Relaxed structures from a DFT study of Hf(NEtMe)4 adsorbed on α-cristobalite SiO2(101) with 4.9 single silanols per nm²

They can include metastable forms and reference structures, such as a clean host or a free molecule. Learned potentials proposed many of the starting structures, and made any amorphous part.

A slab (C12H48HfN4O64Si32), relaxed in r2SCAN+rVV10 with the first 40 atoms held:
161
Lattice="12.8567 0 0 -2.0524 12.6918 0 0 0 32" pbc="T T F"
H 7.08 2.814 5
H 3.353 5.987 5
H -0.375 9.16 5
H 8.755 12.333 5
H 1.73 0.184 5.474
H 10.859 3.357 5.474
H 7.132 6.53 5.474
H 3.405 9.703 5.474
O 5.86 1.102 6.332
O 2.133 4.275 6.332
O 11.262 7.448 6.332
O 7.535 10.621 6.332
Si 6.589 2.542 6.355
Si 2.862 5.715 6.355
Si -0.866 8.888 6.355
Si 8.264 12.061 6.355
Si 2.254 0.294 6.843
O 9.267 0.518 6.773
Si 11.383 3.467 6.843
O 5.539 3.691 6.773
Si 7.656 6.64 6.843
O 1.812 6.864 6.773
Si 3.929 9.813 6.843
O 10.941 10.037 6.773
O 0 2.816 6.898
O 9.129 5.989 6.898
O 5.402 9.162 6.898
O 1.675 12.335 6.898
Si 5.232 0.017 7.345
O 2.383 1.84 7.29
Si 1.505 3.19 7.345
O 11.512 5.013 7.29
Si 10.634 6.363 7.345
O 7.785 8.186 7.29
Si 6.907 9.536 7.345
O 4.058 11.358 7.29
O 7.806 2.577 7.414
O 4.078 5.75 7.414
O 0.351 8.923 7.414
O 9.48 12.096 7.414
Si 9.109 1.721 7.849
Si 5.378 4.888 7.848
Si 10.773 11.238 7.845
O 10.408 2.679 7.861
O 6.677 5.849 7.864
Si 1.652 8.066 7.858
O 2.953 9.022 7.863
O -0.773 12.185 7.868
O 5.253 0.63 8.837
O 1.532 3.837 8.821
O 10.684 7.013 8.817
O 6.887 10.176 8.831
O 8.947 1.15 9.346
O 5.2 4.268 9.33
O 10.507 10.66 9.329
O 1.486 7.516 9.374
O 0.135 2.13 10.237
O 9.185 5.351 10.186
Si 9.989 6.754 10.241
Si 4.631 0.41 10.308
Si 0.875 3.57 10.263
O 5.426 8.572 10.296
Si 6.237 9.98 10.298
O 1.772 11.691 10.321
O 3.602 1.626 10.615
O -0.169 4.756 10.603
O 8.972 7.962 10.56
O 5.271 11.2 10.691
Si 11.035 10.831 10.844
Si 9.426 1.387 10.874
Si 5.679 4.514 10.856
Si 1.926 7.705 10.925
O -0.354 10.174 10.961
O 10.898 0.768 11.131
O 7.152 3.918 11.138
O 5.788 6.096 11.144
O 9.569 2.963 11.222
O 3.4 7.114 11.213
Si 8.701 4.313 11.34
O -1.666 12.383 11.261
O 5.775 0.449 11.434
Si 12.452 1.097 11.372
O 2.035 3.616 11.388
O 11.134 6.751 11.385
Si 4.964 7.462 11.382
O 1.996 9.261 11.365
O 7.439 9.945 11.386
Si 1.143 10.632 11.36
Si 3.36 2.758 11.745
Si -0.402 5.886 11.741
Si 8.74 9.063 11.722
O 8.37 0.665 11.832
O 4.624 3.766 11.83
O 0.868 6.882 11.838
O 10.027 10.04 11.838
Si 5.064 12.313 11.879
O -0.149 1.767 12.838
O 8.94 5.029 12.791
O 1.166 11.384 12.811
O 5.293 7.991 12.889
H 0.772 1.763 13.138
H 9.839 4.952 13.143
H 6.239 8 13.102
O 8.398 8.292 13.123
O 2.985 2.062 13.172
O -0.759 5.169 13.162
H 8.746 7.396 13.222
H -0.378 4.301 13.329
O 4.92 11.695 13.321
H 3.494 1.283 13.425
H 8.361 12.077 13.378
H 0.677 10.971 13.526
H 5.56 2.089 13.727
H 7.299 1.869 13.791
H 6.794 4.22 14.095
H 10.217 1.696 14.181
H 5.065 9.61 14.237
H 2.909 10.441 14.195
H 7.506 10.801 14.222
C 6.426 2.115 14.407
C 8.098 11.717 14.386
H 2.953 8.692 14.512
H 9.901 10.547 14.614
C 6.58 3.543 14.923
C 3.206 9.68 14.915
N 9.31 0.001 15.061
C 9.368 11.34 15.143
C 9.898 1.317 15.166
N 4.656 9.794 15.154
H 10.039 12.197 15.231
H 7.154 8.652 15.282
Hf 5.352 12.093 15.336
H 5.669 3.892 15.413
N 6.299 1.11 15.456
H 9.17 2.016 15.582
H 7.402 3.613 15.64
H 4.811 7.757 15.648
H 10.781 1.335 15.819
H 4.284 1.606 15.885
H 2.665 9.821 15.851
C 5.127 8.725 16.057
H 9.129 10.988 16.149
C 6.631 8.762 16.235
C 5.238 1.4 16.397
H 6.935 9.706 16.695
H 6.953 7.947 16.884
H 5.454 2.272 17.029
H 4.628 8.855 17.017
H 5.083 0.553 17.067
N 5.299 11.728 17.393
H 3.456 10.728 17.551
H 7.23 12.467 17.683
H 7.786 1.714 18.029
C 4.247 11.138 18.184
C 6.309 12.336 18.258
C 7.953 0.999 18.837
H 4.615 10.32 18.828
H 3.758 11.861 18.855
H 6.549 11.644 19.084
H 7.032 0.931 19.421
H 8.732 1.392 19.494

A slab (C12H48HfN4O64Si32), relaxed in r2SCAN+rVV10 with the first 40 atoms held:
161
Lattice="12.8567 0 0 -2.0524 12.6918 0 0 0 32" pbc="T T F"
H 7.08 2.814 5
H 3.353 5.987 5
H -0.375 9.16 5
H 8.755 12.333 5
H 1.73 0.184 5.474
H 10.859 3.357 5.474
H 7.132 6.53 5.474
H 3.405 9.703 5.474
O 5.86 1.102 6.332
O 2.133 4.275 6.332
O 11.262 7.448 6.332
O 7.535 10.621 6.332
Si 6.589 2.542 6.355
Si 2.862 5.715 6.355
Si -0.866 8.888 6.355
Si 8.264 12.061 6.355
Si 2.254 0.294 6.843
O 9.267 0.518 6.773
Si 11.383 3.467 6.843
O 5.539 3.691 6.773
Si 7.656 6.64 6.843
O 1.812 6.864 6.773
Si 3.929 9.813 6.843
O 10.941 10.037 6.773
O 0 2.816 6.898
O 9.129 5.989 6.898
O 5.402 9.162 6.898
O 1.675 12.335 6.898
Si 5.232 0.017 7.345
O 2.383 1.84 7.29
Si 1.505 3.19 7.345
O 11.512 5.013 7.29
Si 10.634 6.363 7.345
O 7.785 8.186 7.29
Si 6.907 9.536 7.345
O 4.058 11.358 7.29
O 7.806 2.577 7.414
O 4.078 5.75 7.414
O 0.351 8.923 7.414
O 9.48 12.096 7.414
Si 1.65 8.064 7.849
Si 10.778 11.234 7.85
Si 9.105 1.721 7.854
O 10.41 2.672 7.866
Si 5.377 4.895 7.85
O 6.682 5.846 7.864
O 2.953 9.02 7.863
O -0.777 12.192 7.867
O 5.243 0.645 8.834
O 1.492 3.821 8.83
O 10.714 7.004 8.815
O 6.937 10.175 8.827
O 1.458 7.478 9.34
O 10.57 10.63 9.334
O 8.91 1.177 9.366
O 5.172 4.349 9.356
O 9.283 5.306 10.216
Si 10.053 6.732 10.249
O 5.498 8.505 10.247
Si 4.622 0.413 10.306
O 0.15 2.152 10.348
Si 0.896 3.594 10.311
Si 6.296 9.913 10.279
O 1.783 11.689 10.308
O 8.998 7.921 10.536
O 3.622 1.626 10.671
O -0.139 4.777 10.681
O 5.29 11.113 10.655
Si 9.418 1.351 10.893
Si 5.711 4.534 10.871
Si 1.979 7.678 10.858
Si 11.092 10.79 10.857
O 7.186 3.899 11.015
O -0.286 10.177 11.03
O 10.888 0.713 11.079
O 3.448 7.036 11.051
O 2.126 9.245 11.23
O 9.535 2.903 11.345
Si 8.713 4.293 11.348
O 5.843 6.09 11.303
O -1.673 12.35 11.26
O 5.812 0.411 11.401
Si 12.438 1.054 11.383
O 2.108 3.647 11.369
O 11.189 6.77 11.392
Si 4.975 7.45 11.366
O 7.474 9.887 11.393
Si 1.237 10.59 11.37
Si 8.791 9.005 11.717
Si 3.409 2.785 11.79
Si -0.334 5.939 11.806
O 0.944 6.924 11.837
O 10.075 9.98 11.826
Si 5.071 12.238 11.802
O 8.396 0.555 11.863
O 4.705 3.748 11.854
O 8.929 4.967 12.816
O 5.225 8.086 12.848
O -0.161 1.678 12.869
H 8.76 5.913 12.927
O 1.302 11.174 12.883
H 4.911 8.984 13.017
O 8.563 8.173 13.106
H 2.166 11.446 13.21
O 4.831 11.471 13.198
O 3.192 2.167 13.271
O -0.514 5.335 13.294
H 7.652 8.193 13.425
H 2.285 1.909 13.47
H 11.489 4.931 13.479
H 12.306 1.194 13.604
H 7.033 2.019 13.646
H 8.837 11.784 13.611
H 9.449 1.552 14.117
H 5.659 2.999 14.145
H 6.979 10.126 14.09
H 4.864 11.98 14.086
H 5.036 0.636 14.309
H 9.196 3.26 14.432
C 6.398 2.281 14.498
H 10.815 2.564 14.612
H -1.805 11.215 14.598
C 8.988 11.849 14.704
C 9.742 2.38 14.78
H 9.928 9.887 14.825
H 11.332 0.189 14.938
C 5.704 1.065 15.072
C 10.13 10.921 15.106
C 7.176 10.29 15.158
H 7.023 2.769 15.25
H 3.2 11.108 15.417
N 7.731 11.61 15.394
H 7.829 9.489 15.526
N 6.63 0.038 15.556
H 6.217 10.179 15.675
H 5.038 1.377 15.893
H 9.404 4.845 16.028
N 9.477 2.046 16.171
H 10.297 10.967 16.184
C 3.808 11.642 16.162
Hf 8.589 0.243 16.346
H 4.459 10.905 16.64
H 11.054 3.188 16.938
H 3.121 12.016 16.934
C 9.27 4.389 17.011
C 9.976 3.039 17.105
H 8.197 4.28 17.186
H 9.67 5.082 17.754
H 6.251 1.143 17.942
H 9.872 2.638 18.117
H 7.873 10.758 18.087
H 7.593 2.23 18.341
N 6.514 12.344 18.29
C 6.931 1.456 18.739
C 7.242 11.22 18.847
H 6.56 10.453 19.242
C 7.722 0.28 19.291
H 6.328 1.916 19.522
H 7.89 11.535 19.678
H 4.971 12.23 19.712
H 8.341 0.623 20.136
